Relaxed structures from a DFT study of these cases:
- the reaction MoF6 → MoF5* + F* (opening one of the surface's Si-N bonds) on β-Si3N4(0001) with 6.0 OH and 6.0 NH per nm²
- the reaction O-H* + MoF6 → O-MoF5* + HF on β-Si3N4(0001) with 6.0 OH and 6.0 NH per nm²
- MoF6 adsorbed on β-Si3N4(0001) with 6.0 OH and 6.0 NH per nm²

They can include metastable forms and reference structures, such as a clean host or a free molecule. Learned potentials proposed many of the starting structures, and made any amorphous part.

A slab (H36N60O9Si45), relaxed in r2SCAN+rVV10 with the first 60 atoms held:
150
Lattice="13.1581 0 0 -6.5791 11.3953 0 0 0 27.5" pbc="T T F"
H 10.907 0.976 6
H 6.859 1.361 6
H 1.971 1.461 6
H 4.328 4.775 6
H 0.28 5.159 6
H 8.55 5.26 6
H -2.251 8.573 6
H 6.859 8.958 6
H 1.971 9.058 6
H 4.546 1.866 6.36
H -0.657 2.727 6.36
H 9.268 3.005 6.359
H -2.033 5.664 6.36
H 5.922 6.525 6.36
H 2.69 6.803 6.359
H 4.546 9.463 6.36
H -0.657 10.323 6.36
H -3.89 10.602 6.359
N 8.772 0 7.197
Si 10.487 0.212 7.197
Si 7.731 1.378 7.197
Si 1.52 2.207 7.197
N -0.203 2.392 7.197
N 4.609 2.426 7.197
N 8.752 2.779 7.197
N 2.193 3.798 7.197
Si 3.908 4.011 7.197
Si 1.152 5.177 7.197
Si 8.099 6.006 7.197
N -1.97 6.225 7.197
N 6.376 6.19 7.197
N 2.173 6.577 7.197
N -4.386 7.597 7.197
Si -2.672 7.809 7.197
Si 7.731 8.975 7.197
Si 1.52 9.804 7.197
N -0.203 9.989 7.197
N 4.609 10.023 7.197
N -4.406 10.375 7.197
N 4.386 0 8.649
N 10.985 1.02 8.649
N 1.97 1.372 8.649
N 6.782 1.406 8.649
Si 5.059 1.591 8.649
Si -1.152 2.42 8.649
Si 9.251 3.586 8.649
N -2.193 3.798 8.649
N 4.406 4.818 8.649
N 0.203 5.205 8.649
N 8.549 5.171 8.649
Si -1.52 5.39 8.649
Si 5.427 6.218 8.649
Si 2.672 7.384 8.649
N 4.386 7.597 8.649
N -2.173 8.617 8.649
N 1.97 8.969 8.649
N 6.782 9.003 8.649
Si 5.059 9.188 8.649
Si -1.152 10.017 8.649
Si -3.908 11.183 8.649
N 8.772 0.006 10.119
Si 10.491 0.201 10.095
Si 7.738 1.396 10.101
Si 1.507 2.209 10.095
N -0.218 2.393 10.095
N 4.617 2.407 10.101
N 8.765 2.795 10.101
N 2.198 3.795 10.119
Si 3.918 3.995 10.101
Si 1.16 5.18 10.098
Si 8.08 6.004 10.101
N -1.962 6.215 10.102
N 6.355 6.194 10.101
N 2.177 6.589 10.101
N 8.766 7.594 10.118
Si -2.674 7.801 10.098
Si 7.738 8.986 10.095
Si 1.513 9.81 10.098
N -0.216 9.986 10.101
N 4.615 10.01 10.096
N -4.398 10.388 10.095
N 10.997 0.997 11.545
N 1.943 1.373 11.545
N 0.215 5.169 11.546
N -2.21 8.624 11.546
N 1.994 8.997 11.546
N 6.796 9.026 11.545
N 6.799 1.427 11.553
Si 5.079 1.585 11.568
Si -1.165 2.409 11.554
Si 9.246 3.606 11.568
N 4.415 4.793 11.554
N 8.523 5.175 11.553
Si -1.5 5.39 11.564
Si 5.412 6.204 11.568
Si 2.661 7.401 11.564
Si 5.075 9.182 11.554
Si -1.161 10 11.563
Si -3.91 11.199 11.554
N -2.192 3.799 11.66
N 4.385 7.598 11.66
N -2.193 11.394 11.66
N -1.98 6.287 12.93
N 2.125 6.536 12.93
N -0.144 9.968 12.93
Si 10.471 0.227 13.008
Si 7.721 1.356 13.026
Si 1.54 2.213 13.007
N -0.168 2.408 12.965
N 4.566 2.447 12.967
N 8.756 2.731 12.967
Si 3.893 4.03 13.026
Si 1.15 5.157 13
Si 8.123 6.009 13.026
N 6.416 6.218 12.967
Si -2.687 7.821 13
Si 7.726 8.955 13.007
Si 1.538 9.812 13
N 4.578 10.046 12.965
N -4.409 10.337 12.965
N 8.776 0.004 13.153
N 2.194 3.793 13.153
N 8.767 7.598 13.152
H 4.116 1.824 13.637
H 9.519 2.656 13.638
H -0.48 3.137 13.604
H 6.1 6.916 13.638
H 4.105 9.411 13.605
H -3.619 10.241 13.601
H -1.931 5.762 13.795
H 2.56 6.837 13.794
H -0.621 10.199 13.793
H 1.866 0.423 14.205
H 11.859 1.397 14.212
H 6.02 9.573 14.213
O 10.947 1.078 14.321
O 2.04 1.374 14.319
O 6.771 1.353 14.35
H 6.034 1.978 14.264
H 8.423 4.239 14.269
O 0.136 5.106 14.307
H 5.276 5.177 14.266
O -2.226 8.724 14.308
O 6.752 8.942 14.321
O 2.089 8.96 14.308
O 4.365 4.854 14.35
O 8.6 5.189 14.351
H 0.576 4.798 15.105
H -2.721 8.503 15.102
H 2.132 9.495 15.106

A slab (F5H35MoN60O9Si45), relaxed in r2SCAN+rVV10 with the first 60 atoms held:
155
Lattice="13.1581 0 0 -6.5791 11.3953 0 0 0 27.5" pbc="T T F"
H 10.907 0.976 6
H 6.859 1.361 6
H 1.971 1.461 6
H 4.328 4.775 6
H 0.28 5.159 6
H 8.55 5.26 6
H -2.251 8.573 6
H 6.859 8.958 6
H 1.971 9.058 6
H 4.546 1.866 6.36
H -0.657 2.727 6.36
H 9.269 3.005 6.359
H -2.033 5.664 6.36
H 5.922 6.525 6.36
H 2.689 6.803 6.359
H 4.546 9.463 6.36
H -0.657 10.323 6.36
H -3.89 10.602 6.359
N 8.772 0 7.197
Si 10.487 0.212 7.197
Si 7.731 1.379 7.197
Si 1.52 2.207 7.197
N -0.203 2.392 7.197
N 4.609 2.426 7.197
N 8.752 2.779 7.197
N 2.193 3.798 7.197
Si 3.908 4.011 7.197
Si 1.152 5.177 7.197
Si 8.099 6.006 7.197
N -1.97 6.225 7.197
N 6.376 6.191 7.197
N 2.173 6.577 7.197
N -4.386 7.597 7.197
Si -2.672 7.809 7.197
Si 7.731 8.975 7.197
Si 1.52 9.804 7.197
N -0.203 9.989 7.197
N 4.609 10.023 7.197
N -4.406 10.375 7.197
N 4.386 0 8.649
N 10.985 1.02 8.649
N 1.97 1.372 8.649
N 6.783 1.406 8.649
Si 5.059 1.591 8.649
Si -1.152 2.42 8.649
Si 9.251 3.586 8.649
N -2.193 3.799 8.649
N 4.406 4.818 8.649
N 0.203 5.205 8.649
N 8.549 5.171 8.649
Si -1.52 5.389 8.649
Si 5.427 6.218 8.649
Si 2.672 7.384 8.649
N 4.386 7.597 8.649
N -2.173 8.617 8.649
N 1.97 8.969 8.649
N 6.782 9.003 8.649
Si 5.059 9.188 8.649
Si -1.152 10.017 8.649
Si -3.908 11.183 8.649
N 8.772 0.002 10.115
Si 10.492 0.2 10.098
Si 7.74 1.392 10.1
Si 1.505 2.21 10.097
N -0.221 2.398 10.101
N 4.614 2.407 10.101
N 8.767 2.793 10.101
N 2.195 3.797 10.111
Si 3.914 3.995 10.097
Si 1.163 5.187 10.098
Si 8.08 6.003 10.099
N -1.961 6.211 10.103
N 6.356 6.195 10.101
N 2.184 6.59 10.102
N 8.768 7.593 10.119
Si -2.672 7.795 10.086
Si 7.737 8.986 10.097
Si 1.508 9.807 10.099
N -0.221 9.989 10.099
N 4.614 10.006 10.099
N -4.395 10.387 10.099
N 10.996 0.996 11.548
N 1.944 1.376 11.547
N 6.799 1.426 11.549
N 4.415 4.793 11.545
N -2.191 8.613 11.534
N 1.958 8.979 11.545
N 6.793 9.018 11.546
Si 5.081 1.587 11.567
Si -1.163 2.405 11.566
Si 9.246 3.602 11.568
N 0.224 5.214 11.551
N 8.522 5.173 11.551
Si -1.49 5.387 11.566
Si 5.411 6.202 11.564
Si 2.658 7.404 11.569
Si 5.07 9.182 11.564
Si -1.16 10.008 11.564
Si -3.915 11.203 11.56
N 4.383 0 11.666
N -2.19 3.803 11.67
N 4.381 7.593 11.668
Si -2.718 7.804 12.947
N -0.158 9.986 12.943
Si 10.467 0.223 13.016
Si 7.726 1.351 13.022
Si 1.54 2.217 13.013
N -0.165 2.409 12.974
N 4.574 2.449 12.969
N 8.755 2.728 12.967
Si 3.89 4.021 13.011
Si 1.151 5.154 13.02
Si 8.11 5.999 13.023
N 6.41 6.21 12.969
N -2 6.272 12.953
N 2.157 6.539 12.977
Si 7.714 8.957 13.013
Si 1.535 9.811 13.017
N 4.571 10.042 12.972
N -4.419 10.327 12.956
N 2.196 3.795 13.111
N 8.758 7.594 13.142
N 2.194 11.393 13.134
H 9.518 2.644 13.639
H -0.477 3.109 13.647
H 6.095 6.907 13.643
H 4.095 9.424 13.63
H 4.139 1.83 13.651
H -2.317 5.664 13.703
H 2.915 6.469 13.655
H -3.728 10.372 13.697
H -0.535 10.499 13.733
H 6.009 9.547 14.249
O 10.921 1.09 14.321
O 6.766 1.327 14.335
O 2.075 1.428 14.34
H 11.84 1.394 14.258
H 6.055 1.982 14.293
H 8.442 4.237 14.281
O 4.326 4.889 14.322
O 0.203 5.045 14.342
H 5.25 5.178 14.287
O 8.632 5.187 14.333
H 1.825 8.076 14.333
O -2.238 8.668 14.299
O 6.746 8.918 14.323
O 2.081 9.008 14.328
H 1.76 0.522 14.434
H -0.219 5.844 14.678
F -0.661 7.361 15.865
F -0.574 9.983 15.903
Mo -1.913 8.732 16.097
F -3.123 10.106 16.307
F -3.231 7.487 16.402
F -1.565 8.67 17.903

A slab (H36N60O9Si45), relaxed in r2SCAN+rVV10 with the first 60 atoms held:
150
Lattice="13.1581 0 0 -6.5791 11.3953 0 0 0 27.5" pbc="T T F"
H 10.907 0.976 6
H 6.859 1.361 6
H 1.971 1.461 6
H 4.328 4.775 6
H 0.28 5.159 6
H 8.55 5.26 6
H -2.251 8.573 6
H 6.859 8.958 6
H 1.971 9.058 6
H 4.546 1.866 6.36
H -0.657 2.727 6.36
H 9.268 3.005 6.359
H -2.033 5.664 6.36
H 5.922 6.525 6.36
H 2.69 6.803 6.359
H 4.546 9.463 6.36
H -0.657 10.323 6.36
H -3.89 10.602 6.359
N 8.772 0 7.197
Si 10.487 0.212 7.197
Si 7.731 1.378 7.197
Si 1.52 2.207 7.197
N -0.203 2.392 7.197
N 4.609 2.426 7.197
N 8.752 2.779 7.197
N 2.193 3.798 7.197
Si 3.908 4.011 7.197
Si 1.152 5.177 7.197
Si 8.099 6.006 7.197
N -1.97 6.225 7.197
N 6.376 6.19 7.197
N 2.173 6.577 7.197
N -4.386 7.597 7.197
Si -2.672 7.809 7.197
Si 7.731 8.975 7.197
Si 1.52 9.804 7.197
N -0.203 9.989 7.197
N 4.609 10.023 7.197
N -4.406 10.375 7.197
N 4.386 0 8.649
N 10.985 1.02 8.649
N 1.97 1.372 8.649
N 6.782 1.406 8.649
Si 5.059 1.591 8.649
Si -1.152 2.42 8.649
Si 9.251 3.586 8.649
N -2.193 3.798 8.649
N 4.406 4.818 8.649
N 0.203 5.205 8.649
N 8.549 5.171 8.649
Si -1.52 5.39 8.649
Si 5.427 6.218 8.649
Si 2.672 7.384 8.649
N 4.386 7.597 8.649
N -2.173 8.617 8.649
N 1.97 8.969 8.649
N 6.782 9.003 8.649
Si 5.059 9.188 8.649
Si -1.152 10.017 8.649
Si -3.908 11.183 8.649
N 8.771 0.004 10.12
Si 10.492 0.201 10.096
Si 7.738 1.394 10.098
Si 1.505 2.209 10.098
N -0.221 2.393 10.099
N 4.613 2.408 10.099
N 8.764 2.793 10.101
N 2.195 3.796 10.116
Si 3.914 3.998 10.101
Si 1.159 5.184 10.097
Si 8.08 6.008 10.098
N -1.965 6.207 10.1
N 6.355 6.197 10.102
N 2.18 6.591 10.101
N -4.386 7.597 10.12
Si -2.666 7.795 10.098
Si 7.741 8.987 10.097
Si 1.509 9.809 10.099
N -0.218 9.992 10.101
N 4.614 10.009 10.097
N -4.39 10.387 10.099
N 10.992 0.999 11.547
N 1.941 1.372 11.548
N 6.796 1.431 11.549
N 0.214 5.191 11.54
N -2.162 8.591 11.549
N 6.8 9.027 11.548
Si 5.073 1.592 11.565
Si -1.163 2.409 11.563
Si 9.242 3.609 11.563
N 4.413 4.795 11.552
N 8.519 5.177 11.55
Si -1.498 5.382 11.561
Si 5.407 6.206 11.567
Si 2.659 7.397 11.568
N 1.96 8.985 11.556
Si 5.079 9.184 11.557
Si -1.164 10.001 11.563
Si -3.913 11.2 11.563
N 4.388 -0.001 11.665
N 10.961 3.797 11.664
N 4.382 7.602 11.659
N 2.129 6.531 12.931
Si 10.469 0.229 13.009
Si 7.725 1.371 13.013
Si 1.535 2.212 13.017
N -0.172 2.408 12.974
N 4.56 2.45 12.966
N 8.753 2.742 12.972
Si 3.881 4.035 13.027
Si 1.146 5.154 13.012
Si 8.112 6.019 13.017
N -2.01 6.244 12.963
N 6.411 6.222 12.968
Si -2.688 7.816 13.015
Si 7.731 8.956 13.015
Si 1.539 9.821 13.004
N -0.164 10.017 12.974
N 4.57 10.049 12.961
N -4.399 10.329 12.969
N 8.768 0.012 13.148
N 2.186 3.792 13.142
N -4.386 7.598 13.146
H 4.093 1.83 13.629
H 9.523 2.651 13.635
H -0.47 3.13 13.631
H -2.453 5.622 13.638
H 6.092 6.915 13.644
H 4.117 9.413 13.615
H -3.628 10.235 13.63
H -0.469 10.747 13.619
H 2.583 6.801 13.795
H 1.871 0.428 14.238
H 11.838 1.402 14.248
H 6.01 1.953 14.243
H -1.306 8.992 14.226
H 6.032 9.575 14.24
O 10.923 1.083 14.324
O 6.745 1.322 14.319
O 2.058 1.378 14.319
H 8.439 4.243 14.254
O 4.357 4.859 14.346
O 0.174 5.101 14.324
H 5.272 5.168 14.278
O 8.634 5.191 14.324
H -0.519 5.777 14.29
O -2.223 8.687 14.316
O 6.75 8.927 14.32
O 2.083 8.956 14.301
H 2.098 9.456 15.122

A slab (F6H36MoN60O9Si45), relaxed in r2SCAN+rVV10 with the first 60 atoms held:
157
Lattice="13.1581 0 0 -6.5791 11.3953 0 0 0 27.5" pbc="T T F"
H 10.907 0.976 6
H 6.859 1.361 6
H 1.971 1.461 6
H 4.328 4.775 6
H 0.28 5.159 6
H 8.55 5.26 6
H -2.251 8.573 6
H 6.859 8.958 6
H 1.971 9.058 6
H 4.546 1.866 6.36
H -0.657 2.727 6.36
H 9.268 3.005 6.359
H -2.033 5.664 6.36
H 5.922 6.525 6.36
H 2.69 6.803 6.359
H 4.546 9.463 6.36
H -0.657 10.323 6.36
H -3.89 10.602 6.359
N 8.772 0 7.197
Si 10.487 0.212 7.197
Si 7.731 1.378 7.197
Si 1.52 2.207 7.197
N -0.203 2.392 7.197
N 4.609 2.426 7.197
N 8.752 2.779 7.197
N 2.193 3.798 7.197
Si 3.908 4.011 7.197
Si 1.152 5.177 7.197
Si 8.099 6.006 7.197
N -1.97 6.225 7.197
N 6.376 6.19 7.197
N 2.173 6.577 7.197
N -4.386 7.597 7.197
Si -2.672 7.809 7.197
Si 7.731 8.975 7.197
Si 1.52 9.804 7.197
N -0.203 9.989 7.197
N 4.609 10.023 7.197
N -4.406 10.375 7.197
N 4.386 0 8.649
N 10.985 1.02 8.649
N 1.97 1.372 8.649
N 6.782 1.406 8.649
Si 5.059 1.591 8.649
Si -1.152 2.42 8.649
Si 9.251 3.586 8.649
N -2.193 3.798 8.649
N 4.406 4.818 8.649
N 0.203 5.205 8.649
N 8.549 5.171 8.649
Si -1.52 5.39 8.649
Si 5.427 6.218 8.649
Si 2.672 7.384 8.649
N 4.386 7.597 8.649
N -2.173 8.617 8.649
N 1.97 8.969 8.649
N 6.782 9.003 8.649
Si 5.059 9.188 8.649
Si -1.152 10.017 8.649
Si -3.908 11.183 8.649
Si 10.497 0.202 10.129
Si 7.742 1.377 10.101
Si 1.5 2.2 10.101
N -0.228 2.389 10.101
N 4.625 2.408 10.102
N 8.762 2.785 10.086
N 2.197 3.779 10.123
Si 3.917 3.995 10.099
Si 1.161 5.162 10.091
Si 8.092 6.036 10.084
N -1.956 6.222 10.1
N 6.371 6.2 10.088
N 2.234 6.516 10.054
N -4.382 7.623 10.119
Si -2.658 7.812 10.109
Si 7.732 9.003 10.101
Si 1.495 9.773 10.135
N -0.224 10.013 10.098
N 4.604 10.009 10.094
N -4.397 10.397 10.1
N 2.196 11.374 10.212
Si 9.236 3.652 11.514
N 4.448 4.776 11.545
N 0.229 5.217 11.546
N 8.534 5.219 11.528
Si 2.733 7.301 11.503
N 1.86 8.798 11.52
N 10.991 1.005 11.602
N 1.93 1.372 11.551
N 6.803 1.407 11.555
Si 5.074 1.596 11.572
Si -1.168 2.43 11.567
N -2.201 3.814 11.644
Si -1.494 5.402 11.57
Si 5.44 6.187 11.554
N 4.421 7.583 11.617
N -2.158 8.624 11.565
N 6.779 9.061 11.551
Si 5.052 9.186 11.557
Si -1.167 10.056 11.561
Si -3.928 11.207 11.564
N 4.367 0.02 11.663
N 8.659 2.843 12.886
N 2.298 6.423 12.884
N 4.417 10.008 12.926
N -0.06 10.18 12.879
Si 7.721 1.44 13.003
Si 1.551 2.217 13.02
N -0.147 2.476 12.952
N 4.607 2.454 12.976
Si 3.913 4.024 13.028
Si 1.187 5.142 13.007
Si 8.122 6.029 13.01
N -2.09 6.229 12.954
N 6.419 6.206 12.972
Si -2.698 7.829 13.008
Si 1.041 8.891 13.021
Si 7.704 8.975 13.016
N -4.419 10.344 12.972
Si 10.591 0.252 13.13
N 2.221 3.777 13.148
N 8.753 7.622 13.133
F 0.05 7.661 13.285
H 3.843 9.407 13.521
H -0.445 3.195 13.613
H -2.543 5.597 13.608
H 6.104 6.918 13.631
H -3.637 10.249 13.618
N 8.927 0.398 13.741
H 4.219 1.834 13.684
H 9.322 2.899 13.653
H 2.901 6.558 13.686
H -0.536 10.393 13.752
H 12.188 1.399 14.141
H 1.832 0.422 14.241
O 2.117 8.828 14.223
O 2.027 1.369 14.327
O 4.395 4.849 14.348
O 0.212 5.102 14.314
H 5.298 5.188 14.251
H -0.449 5.807 14.305
O -2.23 8.778 14.276
O 6.715 8.922 14.313
H 5.953 9.521 14.277
O 11.346 0.965 14.378
O 6.825 1.348 14.404
O 8.674 5.285 14.357
H 8.389 4.392 14.572
H 6.273 2.081 14.703
H -2.602 8.535 15.129
H 1.923 9.265 15.06
F 8.981 2.488 15.452
Mo 8.648 0.627 15.692
F 3.237 10.546 15.766
F 0.835 10.585 15.78
F 7.346 1.281 16.854
F 9.771 0.975 17.109

A slab (F6H36MoN60O9Si45), relaxed in r2SCAN+rVV10 with the first 60 atoms held:
157
Lattice="13.1581 0 0 -6.5791 11.3953 0 0 0 27.5" pbc="T T F"
H 10.907 0.976 6
H 6.859 1.361 6
H 1.971 1.461 6
H 4.328 4.775 6
H 0.28 5.159 6
H 8.55 5.26 6
H -2.251 8.573 6
H 6.859 8.958 6
H 1.971 9.058 6
H 4.546 1.866 6.36
H -0.657 2.727 6.36
H 9.268 3.005 6.359
H -2.033 5.664 6.36
H 5.922 6.525 6.36
H 2.69 6.803 6.359
H 4.546 9.463 6.36
H -0.657 10.323 6.36
H -3.89 10.602 6.359
N 8.772 0 7.197
Si 10.487 0.212 7.197
Si 7.731 1.378 7.197
Si 1.52 2.207 7.197
N -0.203 2.392 7.197
N 4.609 2.426 7.197
N 8.752 2.779 7.197
N 2.193 3.798 7.197
Si 3.908 4.011 7.197
Si 1.152 5.177 7.197
Si 8.099 6.006 7.197
N -1.97 6.225 7.197
N 6.376 6.19 7.197
N 2.173 6.577 7.197
N -4.386 7.597 7.197
Si -2.672 7.809 7.197
Si 7.731 8.975 7.197
Si 1.52 9.804 7.197
N -0.203 9.989 7.197
N 4.609 10.023 7.197
N -4.406 10.375 7.197
N 4.386 0 8.649
N 10.985 1.02 8.649
N 1.97 1.372 8.649
N 6.782 1.406 8.649
Si 5.059 1.591 8.649
Si -1.152 2.42 8.649
Si 9.251 3.586 8.649
N -2.193 3.798 8.649
N 4.406 4.818 8.649
N 0.203 5.205 8.649
N 8.549 5.171 8.649
Si -1.52 5.39 8.649
Si 5.427 6.218 8.649
Si 2.672 7.384 8.649
N 4.386 7.597 8.649
N -2.173 8.617 8.649
N 1.97 8.969 8.649
N 6.782 9.003 8.649
Si 5.059 9.188 8.649
Si -1.152 10.017 8.649
Si -3.908 11.183 8.649
N 8.766 0.005 10.104
Si 10.483 0.207 10.098
Si 7.74 1.396 10.1
Si 1.505 2.216 10.083
N -0.216 2.384 10.096
N 4.617 2.41 10.104
N 8.763 2.796 10.1
N 2.199 3.795 10.114
Si 3.918 4.002 10.106
Si 1.158 5.183 10.101
Si 8.086 5.999 10.099
N -1.955 6.221 10.108
N 6.361 6.197 10.102
N 2.178 6.587 10.102
N 8.768 7.592 10.106
Si -2.674 7.801 10.097
Si 7.73 8.966 10.094
Si 1.515 9.81 10.099
N -0.218 9.985 10.102
N 4.62 10.019 10.095
N -4.399 10.377 10.1
N 10.954 1.022 11.54
N 1.974 1.372 11.531
N 0.218 5.16 11.543
N 8.561 5.181 11.54
N -2.245 8.655 11.546
N 1.998 9.001 11.541
N 6.785 8.992 11.542
Si -3.879 11.217 11.504
N 6.801 1.425 11.551
Si 5.09 1.598 11.572
Si -1.168 2.4 11.557
Si 9.257 3.602 11.567
N 4.409 4.813 11.559
Si -1.491 5.387 11.572
Si 5.416 6.224 11.569
Si 2.654 7.403 11.569
N 4.375 7.603 11.645
Si 5.054 9.191 11.56
Si -1.145 9.995 11.57
N 4.393 -0.001 11.678
N -2.184 3.799 11.66
N -0.137 2.349 12.919
N 6.445 6.241 12.929
N -1.929 6.31 12.944
N 2.09 6.557 12.937
N -0.132 9.952 12.931
N 4.612 10.095 12.936
Si 10.476 0.241 13.019
Si 7.727 1.36 13.025
Si 1.546 2.253 12.957
N 4.571 2.47 12.958
N 8.748 2.743 12.968
Si 3.896 4.048 13.019
Si 1.127 5.167 13.02
Si 8.129 5.988 13.014
Si -2.672 7.821 12.999
Si 7.642 8.827 13.019
Si 1.56 9.817 13.003
N -4.474 10.349 13.002
N 8.772 0.012 13.124
N 2.198 3.813 13.114
N -4.37 7.581 13.104
H -5.004 11.05 13.535
H -3.664 10.185 13.617
H 4.224 1.843 13.678
H 9.493 2.697 13.661
H -0.588 2.658 13.771
H -1.74 5.833 13.819
H 5.946 6.263 13.813
H 2.37 6.987 13.812
H 4.532 9.509 13.759
H -0.611 10.142 13.803
O 2.097 1.368 14.243
O 10.886 1.088 14.349
H 8.386 4.262 14.328
O 4.407 4.878 14.337
O -2.283 8.804 14.269
O 2.076 8.966 14.316
O 6.786 1.347 14.357
H 6.143 2.066 14.374
O 0.173 5.132 14.352
O 8.585 5.208 14.362
O 6.78 8.941 14.38
H 11.757 0.911 14.746
H 6.693 9.81 14.807
H 0.374 4.432 14.988
H 3.91 4.675 15.137
H -2.744 8.622 15.094
H 2.24 9.514 15.089
F 0.124 0.172 15.318
F 0.26 2.51 15.725
F -4.296 10.85 15.811
Mo 1.668 1.232 16.079
F 2.489 2.94 16.139
F 3.104 1.044 17.237
F 0.67 0.983 17.597

A slab (H36N60O9Si45), relaxed in r2SCAN+rVV10 with the first 60 atoms held:
150
Lattice="13.1581 0 0 -6.5791 11.3953 0 0 0 27.5" pbc="T T F"
H 10.907 0.976 6
H 6.859 1.361 6
H 1.971 1.461 6
H 4.328 4.775 6
H 0.28 5.159 6
H 8.55 5.26 6
H -2.251 8.573 6
H 6.859 8.958 6
H 1.971 9.058 6
H 4.546 1.866 6.36
H -0.657 2.727 6.36
H 9.268 3.005 6.359
H -2.033 5.664 6.36
H 5.922 6.525 6.36
H 2.69 6.803 6.359
H 4.546 9.463 6.36
H -0.657 10.323 6.36
H -3.89 10.602 6.359
N 8.772 0 7.197
Si 10.487 0.212 7.197
Si 7.731 1.378 7.197
Si 1.52 2.207 7.197
N -0.203 2.392 7.197
N 4.609 2.426 7.197
N 8.752 2.779 7.197
N 2.193 3.798 7.197
Si 3.908 4.011 7.197
Si 1.152 5.177 7.197
Si 8.099 6.006 7.197
N -1.97 6.225 7.197
N 6.376 6.19 7.197
N 2.173 6.577 7.197
N -4.386 7.597 7.197
Si -2.672 7.809 7.197
Si 7.731 8.975 7.197
Si 1.52 9.804 7.197
N -0.203 9.989 7.197
N 4.609 10.023 7.197
N -4.406 10.375 7.197
N 4.386 0 8.649
N 10.985 1.02 8.649
N 1.97 1.372 8.649
N 6.782 1.406 8.649
Si 5.059 1.591 8.649
Si -1.152 2.42 8.649
Si 9.251 3.586 8.649
N -2.193 3.798 8.649
N 4.406 4.818 8.649
N 0.203 5.205 8.649
N 8.549 5.171 8.649
Si -1.52 5.39 8.649
Si 5.427 6.218 8.649
Si 2.672 7.384 8.649
N 4.386 7.597 8.649
N -2.173 8.617 8.649
N 1.97 8.969 8.649
N 6.782 9.003 8.649
Si 5.059 9.188 8.649
Si -1.152 10.017 8.649
Si -3.908 11.183 8.649
N 8.772 0.007 10.119
Si 10.492 0.198 10.095
Si 7.739 1.397 10.101
Si 1.505 2.207 10.094
N -0.219 2.389 10.096
N 4.617 2.411 10.102
N 8.765 2.795 10.101
N 2.195 3.793 10.118
Si 3.914 3.998 10.101
Si 1.158 5.178 10.096
Si 8.085 6.006 10.1
N -1.959 6.217 10.1
N 6.358 6.189 10.102
N 2.176 6.586 10.101
N 8.766 7.598 10.114
Si -2.674 7.802 10.098
Si 7.736 8.987 10.098
Si 1.513 9.811 10.098
N -0.215 9.99 10.101
N 4.615 10.008 10.097
N -4.398 10.389 10.095
N 10.995 0.994 11.546
N 1.943 1.372 11.546
N 0.212 5.159 11.542
N 8.558 5.189 11.543
N -2.206 8.626 11.544
N 1.992 8.997 11.547
N 6.795 9.022 11.548
N 6.798 1.428 11.553
Si 5.079 1.587 11.567
Si -1.168 2.406 11.553
Si 9.247 3.611 11.565
N 4.392 4.805 11.558
Si -1.504 5.389 11.561
Si 5.419 6.204 11.571
Si 2.661 7.4 11.561
Si 5.076 9.175 11.557
Si -1.162 10.002 11.562
Si -3.912 11.194 11.555
N 4.384 0.002 11.662
N -2.19 3.796 11.661
N 4.381 7.593 11.653
N 6.44 6.18 12.927
N -1.968 6.292 12.93
N 2.106 6.543 12.93
N -0.146 9.97 12.93
Si 10.47 0.223 13.009
Si 7.722 1.361 13.025
Si 1.533 2.207 13.005
N -0.173 2.402 12.967
N 4.56 2.452 12.97
N 8.754 2.733 12.96
Si 3.886 4.033 13.013
Si 1.138 5.16 12.996
Si 8.127 6.008 13.021
Si -2.684 7.823 12.998
Si 7.717 8.942 13.019
Si 1.535 9.815 12.998
N 4.575 10.044 12.963
N -4.411 10.33 12.962
N 8.773 0.005 13.159
N 2.184 3.791 13.165
N -4.383 7.597 13.152
H 4.097 1.821 13.623
H 9.508 2.678 13.643
H -0.491 3.133 13.6
H 4.127 9.405 13.615
H -3.621 10.232 13.596
H -1.957 5.756 13.789
H 5.963 6.379 13.798
H 2.434 6.939 13.802
H -0.625 10.195 13.793
H 1.877 0.418 14.198
H 11.861 1.389 14.208
H 6.033 1.996 14.237
H 6.04 9.598 14.236
O 10.949 1.071 14.324
O 2.04 1.371 14.319
O 6.766 1.369 14.346
H 8.379 4.259 14.299
O 4.402 4.89 14.321
O 0.134 5.115 14.314
O -2.222 8.725 14.31
O 2.077 8.96 14.312
O 6.774 8.973 14.349
O 8.608 5.198 14.353
H 0.544 4.711 15.082
H 3.915 4.697 15.125
H -2.741 8.514 15.092
H 2.146 9.509 15.099
